Relaxed structures from a DFT study of a single Cu adatom on Cu(111) with Zn in a quarter of its top layer

They can include metastable forms and reference structures, such as a clean host or a free molecule. Learned potentials proposed many of the starting structures, and made any amorphous part.

A clean slab (Cu60Zn4), relaxed in r2SCAN+rVV10 with the first 32 atoms held:
64
Lattice="10.0709 0 0 5.0354 8.7217 0 0 0 21.7" pbc="T T F"
Cu 1.259 0.727 2
Cu 3.777 0.727 2
Cu 6.294 0.727 2
Cu 8.812 0.727 2
Cu 2.518 2.907 2
Cu 5.035 2.907 2
Cu 7.553 2.907 2
Cu 10.071 2.907 2
Cu 3.777 5.088 2
Cu 6.294 5.088 2
Cu 8.812 5.088 2
Cu 11.33 5.088 2
Cu 5.035 7.268 2
Cu 7.553 7.268 2
Cu 10.071 7.268 2
Cu 12.589 7.268 2
Cu 2.518 1.454 4.056
Cu 5.035 1.454 4.056
Cu 7.553 1.454 4.056
Cu 10.071 1.454 4.056
Cu 3.777 3.634 4.056
Cu 6.294 3.634 4.056
Cu 8.812 3.634 4.056
Cu 11.33 3.634 4.056
Cu 5.035 5.814 4.056
Cu 7.553 5.814 4.056
Cu 10.071 5.814 4.056
Cu 12.589 5.814 4.056
Cu 6.294 7.995 4.056
Cu 8.812 7.995 4.056
Cu 11.33 7.995 4.056
Cu 13.848 7.995 4.056
Cu 0.001 0 6.097
Cu 2.517 0 6.097
Cu 5.036 0 6.097
Cu 7.552 0 6.097
Cu 1.259 2.179 6.097
Cu 3.777 2.18 6.083
Cu 6.294 2.179 6.097
Cu 8.812 2.18 6.083
Cu 2.519 4.361 6.097
Cu 5.035 4.361 6.097
Cu 7.554 4.361 6.097
Cu 10.07 4.361 6.097
Cu 3.777 6.54 6.097
Cu 6.294 6.541 6.083
Cu 8.812 6.54 6.097
Cu 11.33 6.541 6.083
Cu 3.777 0.729 8.124
Cu 8.812 0.729 8.124
Cu 2.519 2.906 8.124
Cu 5.034 2.906 8.124
Cu 7.555 2.906 8.124
Cu 10.069 2.906 8.124
Cu 6.294 5.089 8.124
Cu 11.33 5.089 8.124
Cu 5.037 7.267 8.124
Cu 7.552 7.267 8.124
Cu 10.072 7.267 8.124
Cu 12.587 7.267 8.124
Zn 1.259 0.727 8.274
Zn 6.294 0.727 8.274
Zn 3.777 5.088 8.274
Zn 8.812 5.088 8.274

A clean slab (Cu60Zn4), relaxed in PBEsol with the first 32 atoms held:
64
Lattice="10.08 0 0 5.04 8.7295 0 0 0 21.7195" pbc="T T F"
Cu 1.26 0.727 2.002
Cu 3.78 0.727 2.002
Cu 6.3 0.727 2.002
Cu 8.82 0.727 2.002
Cu 2.52 2.91 2.002
Cu 5.04 2.91 2.002
Cu 7.56 2.91 2.002
Cu 10.08 2.91 2.002
Cu 3.78 5.092 2.002
Cu 6.3 5.092 2.002
Cu 8.82 5.092 2.002
Cu 11.34 5.092 2.002
Cu 5.04 7.275 2.002
Cu 7.56 7.275 2.002
Cu 10.08 7.275 2.002
Cu 12.6 7.275 2.002
Cu 2.52 1.455 4.059
Cu 5.04 1.455 4.059
Cu 7.56 1.455 4.059
Cu 10.08 1.455 4.059
Cu 3.78 3.637 4.059
Cu 6.3 3.637 4.059
Cu 8.82 3.637 4.059
Cu 11.34 3.637 4.059
Cu 5.04 5.82 4.059
Cu 7.56 5.82 4.059
Cu 10.08 5.82 4.059
Cu 12.6 5.82 4.059
Cu 6.3 8.002 4.059
Cu 8.82 8.002 4.059
Cu 11.34 8.002 4.059
Cu 13.86 8.002 4.059
Cu 0.001 0 6.1
Cu 2.519 0 6.1
Cu 5.041 0 6.1
Cu 7.559 0 6.1
Cu 1.26 2.182 6.1
Cu 3.78 2.182 6.087
Cu 6.3 2.182 6.1
Cu 8.82 2.182 6.087
Cu 2.521 4.365 6.1
Cu 5.039 4.365 6.1
Cu 7.561 4.365 6.1
Cu 10.079 4.365 6.1
Cu 3.78 6.546 6.1
Cu 6.3 6.547 6.087
Cu 8.82 6.546 6.1
Cu 11.34 6.547 6.087
Cu 3.78 0.729 8.127
Cu 8.82 0.729 8.127
Cu 2.521 2.909 8.127
Cu 5.039 2.909 8.127
Cu 7.561 2.909 8.127
Cu 10.079 2.909 8.127
Cu 6.3 5.094 8.127
Cu 11.34 5.094 8.127
Cu 5.041 7.274 8.127
Cu 7.559 7.274 8.127
Cu 10.081 7.274 8.127
Cu 12.599 7.274 8.127
Zn 1.26 0.727 8.277
Zn 6.3 0.727 8.277
Zn 3.78 5.092 8.277
Zn 8.82 5.092 8.277

A clean slab (Cu60Zn4), relaxed in RPBE with the first 32 atoms held:
64
Lattice="10.3891 0 0 5.1946 8.9972 0 0 0 22.3857" pbc="T T F"
Cu 1.299 0.75 2.063
Cu 3.896 0.75 2.063
Cu 6.493 0.75 2.063
Cu 9.091 0.75 2.063
Cu 2.597 2.999 2.063
Cu 5.194 2.999 2.063
Cu 7.792 2.999 2.063
Cu 10.389 2.999 2.063
Cu 3.896 5.248 2.063
Cu 6.493 5.248 2.063
Cu 9.091 5.248 2.063
Cu 11.688 5.248 2.063
Cu 5.195 7.498 2.063
Cu 7.792 7.498 2.063
Cu 10.389 7.498 2.063
Cu 12.986 7.498 2.063
Cu 2.597 1.5 4.184
Cu 5.195 1.5 4.184
Cu 7.792 1.5 4.184
Cu 10.389 1.5 4.184
Cu 3.896 3.749 4.184
Cu 6.493 3.749 4.184
Cu 9.091 3.749 4.184
Cu 11.688 3.749 4.184
Cu 5.195 5.998 4.184
Cu 7.792 5.998 4.184
Cu 10.389 5.998 4.184
Cu 12.986 5.998 4.184
Cu 6.493 8.248 4.184
Cu 9.091 8.248 4.184
Cu 11.688 8.248 4.184
Cu 14.285 8.248 4.184
Cu 0 0 6.278
Cu 2.597 0 6.278
Cu 5.195 0 6.278
Cu 7.792 0 6.278
Cu 1.299 2.249 6.278
Cu 3.896 2.249 6.268
Cu 6.493 2.249 6.278
Cu 9.091 2.249 6.268
Cu 2.598 4.499 6.278
Cu 5.194 4.499 6.278
Cu 7.792 4.499 6.278
Cu 10.389 4.499 6.278
Cu 3.896 6.748 6.278
Cu 6.493 6.748 6.268
Cu 9.091 6.748 6.278
Cu 11.688 6.748 6.268
Cu 3.896 0.751 8.368
Cu 9.091 0.751 8.368
Cu 2.599 2.998 8.368
Cu 5.193 2.998 8.368
Cu 7.793 2.998 8.368
Cu 10.388 2.998 8.368
Cu 6.493 5.25 8.368
Cu 11.688 5.25 8.368
Cu 5.196 7.497 8.368
Cu 7.791 7.497 8.368
Cu 10.39 7.497 8.368
Cu 12.985 7.497 8.368
Zn 1.299 0.75 8.534
Zn 6.493 0.75 8.534
Zn 3.896 5.248 8.534
Zn 9.091 5.248 8.534
